Relaxed surfaces of InGaSb2 (I-42d)

Miller indices refer to the conventional cell with roughly a = 6.3 Å, c = 12.6 Å. A slab's termination, or an adsorbate's site, needn't be the most stable one. Unless it was free, the lattice is the bulk crystal's, which may come from another functional.

A (110) slab with H added as an adsorbate (4 Ga, 1 H, 4 In and 8 Sb atoms), relaxed in RPBE with the first 8 atoms held:
17
Lattice="7.9438 0 0 -2.6099 7.5028 0 0 0 21.445" pbc="T T F"
Sb -1.356 6.455 5.635
Sb 4.011 2.964 5.817
In 3.694 0.178 6.558
Ga 6.415 3.95 6.605
Ga 2.815 3.658 8.171
In -2.478 7.379 8.162
Sb 0.203 2.789 8.315
Sb 2.753 6.389 8.51
Sb 4.069 2.651 10.429
Sb -1.185 6.575 10.636
Ga 1.427 7.404 10.731
In -1.124 3.658 10.806
In 2.324 3.825 12.415
Sb 2.89 6.617 12.843
Ga 0.183 0.045 12.878
Sb -0.116 2.704 13.341
H -1.758 6.809 14.117

A (110) slab with H added as an adsorbate (4 Ga, 1 H, 4 In and 8 Sb atoms, net moment 0.9 μB), relaxed in RPBE with the first 8 atoms held:
17
Lattice="7.9438 0 0 -2.6099 7.5028 0 0 0 21.445" pbc="T T F"
Sb -1.356 6.455 5.635
Sb 4.011 2.964 5.817
In 3.694 0.178 6.558
Ga 6.415 3.95 6.605
Ga 2.815 3.658 8.171
In -2.478 7.379 8.162
Sb 0.203 2.789 8.315
Sb 2.753 6.389 8.51
Sb 4.076 2.652 10.435
Sb -1.195 6.567 10.65
Ga 1.4 7.423 10.7
In -1.114 3.648 10.816
In 2.318 3.785 12.415
Sb 2.92 6.58 12.762
Ga 0.213 0.054 12.904
Sb -0.119 2.699 13.375
H -1.784 6.779 14.142

A (110) slab with H added as an adsorbate (4 Ga, 1 H, 4 In and 8 Sb atoms), relaxed in RPBE with the first 8 atoms held:
17
Lattice="7.9438 0 0 -2.6099 7.5028 0 0 0 21.445" pbc="T T F"
Sb -1.356 6.455 5.635
Sb 4.011 2.964 5.817
In 3.694 0.178 6.558
Ga 6.415 3.95 6.605
Ga 2.815 3.658 8.171
In -2.478 7.379 8.162
Sb 0.203 2.789 8.315
Sb 2.753 6.389 8.51
Sb 4.049 2.672 10.478
Sb -1.077 6.518 10.615
Ga 1.479 7.465 10.67
In -1.142 3.587 10.812
Ga -0.038 0.302 12.329
In 2.501 3.517 12.795
Sb 2.98 6.46 12.757
Sb -0.168 2.666 13.448
H 2.253 7.264 14.101

A (110) slab with H added as an adsorbate (4 Ga, 1 H, 4 In and 8 Sb atoms), relaxed in RPBE with the first 8 atoms held:
17
Lattice="7.9438 0 0 -2.6099 7.5028 0 0 0 21.445" pbc="T T F"
Sb -1.356 6.455 5.635
Sb 4.011 2.964 5.817
In 3.694 0.178 6.558
Ga 6.415 3.95 6.605
Ga 2.815 3.658 8.171
In -2.478 7.379 8.162
Sb 0.203 2.789 8.315
Sb 2.753 6.389 8.51
Sb 4.029 2.642 10.476
Sb -1.09 6.523 10.619
In -1.216 3.634 10.686
Ga 1.539 7.406 10.802
Ga 5.01 7.488 12.278
In 2.812 4.012 12.738
Sb 0.276 2.515 12.96
Sb 2.67 6.841 13.276
H -0.814 2.993 14.213

A (110) slab with H added as an adsorbate (4 Ga, 1 H, 4 In and 8 Sb atoms), relaxed in RPBE with the first 8 atoms held:
17
Lattice="7.9438 0 0 -2.6099 7.5028 0 0 0 21.445" pbc="T T F"
Sb -1.356 6.455 5.635
Sb 4.011 2.964 5.817
In 3.694 0.178 6.558
Ga 6.415 3.95 6.605
Ga 2.815 3.658 8.171
In -2.478 7.379 8.162
Sb 0.203 2.789 8.315
Sb 2.753 6.389 8.51
Sb 4.092 2.657 10.391
Sb -1.089 6.567 10.654
Ga 1.538 7.46 10.723
In -1.126 3.633 10.794
Ga 7.753 0.298 12.333
In 2.673 3.156 12.907
H 2.938 5.239 13.04
Sb 2.711 7.041 13.162
Sb -0.171 2.723 13.393

A (110) slab with H added as an adsorbate (4 Ga, 1 H, 4 In and 8 Sb atoms, net moment 1 μB), relaxed in RPBE with the first 8 atoms held:
17
Lattice="7.9438 0 0 -2.6099 7.5028 0 0 0 21.445" pbc="T T F"
Sb -1.356 6.455 5.635
Sb 4.011 2.964 5.817
In 3.694 0.178 6.558
Ga 6.415 3.95 6.605
Ga 2.815 3.658 8.171
In -2.478 7.379 8.162
Sb 0.203 2.789 8.315
Sb 2.753 6.389 8.51
Sb 4.027 2.69 10.472
Sb -1.096 6.547 10.643
Ga 1.496 7.498 10.678
In -1.154 3.608 10.79
H 3.163 5.211 11.912
Ga 7.744 0.27 12.333
Sb 2.784 6.59 12.943
In 2.717 3.161 13.102
Sb -0.197 2.702 13.384

A (110) slab with H added as an adsorbate (4 Ga, 1 H, 4 In and 8 Sb atoms, net moment 0.8 μB), relaxed in RPBE with the first 8 atoms held:
17
Lattice="7.9438 0 0 -2.6099 7.5028 0 0 0 21.445" pbc="T T F"
Sb -1.356 6.455 5.635
Sb 4.011 2.964 5.817
In 3.694 0.178 6.558
Ga 6.415 3.95 6.605
Ga 2.815 3.658 8.171
In -2.478 7.379 8.162
Sb 0.203 2.789 8.315
Sb 2.753 6.389 8.51
Sb 4.038 2.633 10.463
Sb -1.106 6.525 10.593
Ga 1.481 7.376 10.733
In -1.157 3.603 10.797
In 2.27 3.824 12.402
Ga 0.456 0.154 12.849
H 4.14 6.717 13.02
Sb 2.321 6.588 13.209
Sb -0.154 2.735 13.398

A (110) slab (4 Ga, 4 In and 8 Sb atoms), relaxed in RPBE with the first 8 atoms held:
16
Lattice="7.9438 0 0 -2.6099 7.5028 0 0 0 21.445" pbc="T T F"
Sb -1.356 6.455 5.635
Sb 4.011 2.964 5.817
In 3.694 0.178 6.558
Ga 6.415 3.95 6.605
Ga 2.815 3.658 8.171
In -2.478 7.379 8.162
Sb 0.203 2.789 8.315
Sb 2.753 6.389 8.51
Sb 4.047 2.633 10.44
Sb -1.106 6.533 10.638
In -1.18 3.619 10.788
Ga 1.511 7.398 10.776
Ga 7.725 0.2 12.355
In 2.389 3.926 12.401
Sb 2.71 6.709 13.136
Sb -0.05 2.703 13.324
